Relaxed structures from a DFT study of an N dangling bond (backed by two Si) near the interface of Si2N2O on Si(001)

They can include metastable forms and reference structures, such as a clean host or a free molecule. Learned potentials proposed many of the starting structures, and made any amorphous part.

A reaction's end (H9N50O25Si161, charge +1), relaxed in r2SCAN:
245
Lattice="11.5491 0 0 0 11.5491 0 -0.0578 0.2343 28.0609" pbc="T T T"
O 7.362 7.481 0.108
N 11.338 0.227 0.185
N 3.508 3.332 0.379
Si 9.503 3.935 0.722
Si 6.557 11.491 0.677
Si 1.391 0.33 0.896
Si 5.103 3.704 0.934
Si 5.9 7.638 0.853
Si 1.365 7.75 0.911
Si 9.716 0.104 0.991
Si 10.477 7.816 1.008
Si 2.081 4.029 1.141
Si 5.822 1.815 2.132
Si 9.628 5.881 2.104
Si 5.971 9.646 2.111
Si 1.908 9.797 2.051
Si 5.594 5.722 2.2
Si 9.542 2.079 2.261
Si 9.771 9.681 2.274
Si 1.687 2.091 2.426
Si 1.927 5.977 2.387
Si 3.909 9.759 3.384
Si 3.818 1.914 3.5
Si 7.649 5.82 3.46
Si 7.642 1.992 3.601
Si 11.479 5.78 3.617
Si 7.794 9.626 3.578
Si 0.109 9.75 3.63
Si 3.837 5.93 3.702
Si 11.375 2.042 3.753
Si 3.843 0.044 4.904
Si 3.842 3.883 4.891
Si 7.679 3.943 4.915
Si 7.694 7.709 4.927
Si -0.004 7.768 4.938
Si 3.875 7.899 4.931
Si 7.711 11.585 4.928
Si 11.528 0.078 5.032
Si 11.489 3.951 5.07
Si 1.942 0.074 6.313
Si 5.771 0.065 6.272
Si 1.941 3.895 6.292
Si 5.756 3.935 6.267
Si 1.936 7.789 6.288
Si 5.78 7.807 6.31
Si 9.613 7.755 6.31
Si 9.591 11.598 6.348
Si 9.551 3.934 6.351
Si 5.772 2.009 7.631
Si 1.949 5.833 7.632
Si 1.935 1.995 7.673
Si 9.592 1.996 7.684
Si 5.748 5.846 7.652
Si 9.599 5.845 7.702
Si 1.913 9.7 7.674
Si 5.776 9.726 7.679
Si 9.59 9.68 7.7
Si -0.008 2.003 9.011
Si 3.863 2.023 9.014
Si 7.67 2.007 9.033
Si 0.019 5.801 8.995
Si 3.839 5.819 9.03
Si 7.662 5.832 9.04
Si -0.008 9.694 9.033
Si 3.846 9.719 9.034
Si 7.673 9.723 9.068
Si 0.015 7.727 10.332
Si 3.841 7.76 10.347
Si -0.006 0.095 10.375
Si 3.85 0.122 10.383
Si 7.674 0.116 10.425
Si 0.005 3.902 10.408
Si 3.829 3.906 10.431
Si 7.674 3.905 10.428
Si 7.661 7.767 10.371
Si 9.63 0.107 11.745
Si 1.925 0.17 11.733
Si 5.741 7.721 11.726
Si 9.628 7.725 11.653
Si 1.928 7.76 11.702
Si 5.744 0.129 11.793
Si 1.904 3.903 11.824
Si 5.747 3.883 11.807
Si 9.627 3.895 11.776
Si 1.915 9.745 12.954
Si 5.712 9.675 13.006
Si 9.638 9.654 12.96
Si 5.763 5.814 13.13
Si 1.932 5.873 13.121
Si 9.586 5.858 13.074
Si 9.667 1.986 13.189
Si 1.899 2.003 13.267
Si 5.729 2.01 13.266
Si 7.692 9.534 14.236
Si 3.776 9.698 14.349
Si 0.02 9.83 14.297
Si 11.509 5.994 14.406
Si 7.746 1.945 14.543
Si 3.858 5.801 14.519
Si 7.692 5.768 14.489
Si 3.794 1.993 14.72
Si -0.018 2.053 14.708
Si 7.655 11.376 15.599
Si 3.784 7.802 15.721
Si -0.021 7.998 15.681
Si 7.602 7.736 15.757
Si 7.829 3.887 15.926
Si 0.005 4.2 15.869
Si 3.812 11.447 15.91
Si 11.45 11.508 15.942
Si 3.811 4.005 16.094
Si 9.565 8.223 16.929
Si 5.849 10.689 16.916
Si 1.868 7.866 17.106
Si 5.647 8.17 17.082
Si 5.895 3.657 17.245
Si 9.379 11.13 17.184
Si 1.838 11.106 17.284
Si 9.744 4.435 17.355
Si 1.807 4.654 17.36
O 9.293 1.018 18.003
N 1.692 6.314 18.043
N 1.933 9.447 17.981
N 9.108 9.6 18.03
N 6.096 2.188 18.265
H 10.107 3.356 18.296
O 5.302 7.247 18.419
O 1.502 3.497 18.493
Si 9.772 6.598 18.519
N 1.945 0.658 18.614
N 6.302 4.69 18.617
Si 6.169 0.494 18.754
N 8.262 7.181 19.113
Si 1.736 2.203 19.442
Si 5.483 5.964 19.437
Si 8.86 1.465 19.5
Si 6.652 3.268 19.513
Si 8.31 8.878 19.505
N 4.872 11.206 19.603
Si 3.34 0.344 19.732
Si 1.122 6.573 19.719
N 11.034 7.078 19.66
Si 1.697 9.458 19.706
N 7.516 0.482 19.882
H 7.863 6.711 19.925
O 6.809 9.417 19.857
N 3.382 2.051 19.973
N 8.254 3.027 19.965
N 4.08 5.118 19.981
O 0.12 9.683 20.004
O 10.141 1.17 20.442
N 2.126 7.913 20.354
N 2.55 10.633 20.626
Si 4.121 3.414 20.677
Si 10.862 8.464 20.729
O 5.716 3.125 20.843
N 1.338 5.312 20.792
O 6.245 6.431 20.818
Si 5.536 9.983 20.771
N 0.814 2.487 20.943
N 9.271 8.904 20.915
Si 3.003 5.474 21.258
N 4.742 8.57 21.42
Si 7.501 0.332 21.608
Si 10.85 2.065 21.602
Si 8.44 3.275 21.692
O 10.054 3.498 21.785
Si 1.344 3.899 21.795
Si 3.111 8.131 21.833
N 3.06 3.877 21.891
N 6.019 11.154 21.98
H 7.7 4.452 22.122
Si 5.988 7.461 22.123
O -0.016 8.23 22.192
Si 2.439 10.78 22.305
N 8.697 10.972 22.372
N 8.045 1.778 22.488
N 3.048 6.58 22.533
Si 8.612 9.261 22.5
N 7.215 8.412 22.64
O 3.616 0.192 22.76
O 1.081 11.443 22.824
N 2.605 9.26 23.013
Si 5.148 0.352 23.222
N 10.751 1.425 23.224
Si 9.134 0.711 23.415
N 5.151 2.071 23.367
H 6.03 2.569 23.438
N 0.798 4.248 23.433
N 5.393 6.32 23.448
Si 11.085 8.096 23.751
Si 0.812 1.087 23.893
O 7.955 6.035 23.884
N 10.54 6.505 23.929
N 9.729 9.134 23.934
N 2.192 2.133 23.982
Si 3.796 5.978 23.995
H 5.699 8.89 24.134
Si 3.863 2.624 24.302
Si 11.315 5.104 24.405
N 3.476 4.329 24.472
H 5.03 8.882 24.461
Si 6.527 5.947 24.608
Si 1.876 3.692 24.69
Si 2.166 9.378 24.664
Si 9.22 5.965 24.831
N 5.465 11.423 24.818
N 0.862 8.225 24.864
H 1.732 10.716 24.908
N 8.531 11.588 24.933
N 9.882 4.367 25.033
H 5.594 10.453 25.057
O 6.547 4.443 25.236
Si 9.187 10.032 25.287
N 3.225 6.834 25.401
O 0.555 0.719 25.46
N 0.71 5.511 25.846
O 6.44 7.04 25.823
Si 1.52 6.985 25.86
O 3.337 9.364 25.851
N 4.134 2.086 25.979
Si 5.43 0.996 26.087
O 8.053 9.209 26.138
N 6.874 1.972 26.205
O 8.949 6.725 26.246
O 10.388 10.496 26.318
Si 8.267 0.996 26.382
N 9.799 1.758 26.374
N 1.628 3.225 26.362
Si 10.97 0.476 26.547
Si 9.77 3.456 26.458
Si 6.884 3.642 26.616
Si 7.695 7.706 26.594
Si 3.533 7.969 26.668
Si 2.948 2.43 27.148
Si 0.807 4.43 27.254
N 8.38 3.918 27.384
N 1.981 7.619 27.415
O 5.456 11.668 27.48
O 5.798 4.254 27.612
N 10.798 4.016 27.714
H 10.015 8.193 27.661
O 2.429 1.012 27.818
O 4.704 8.045 27.751
N 8.154 0.291 28.036
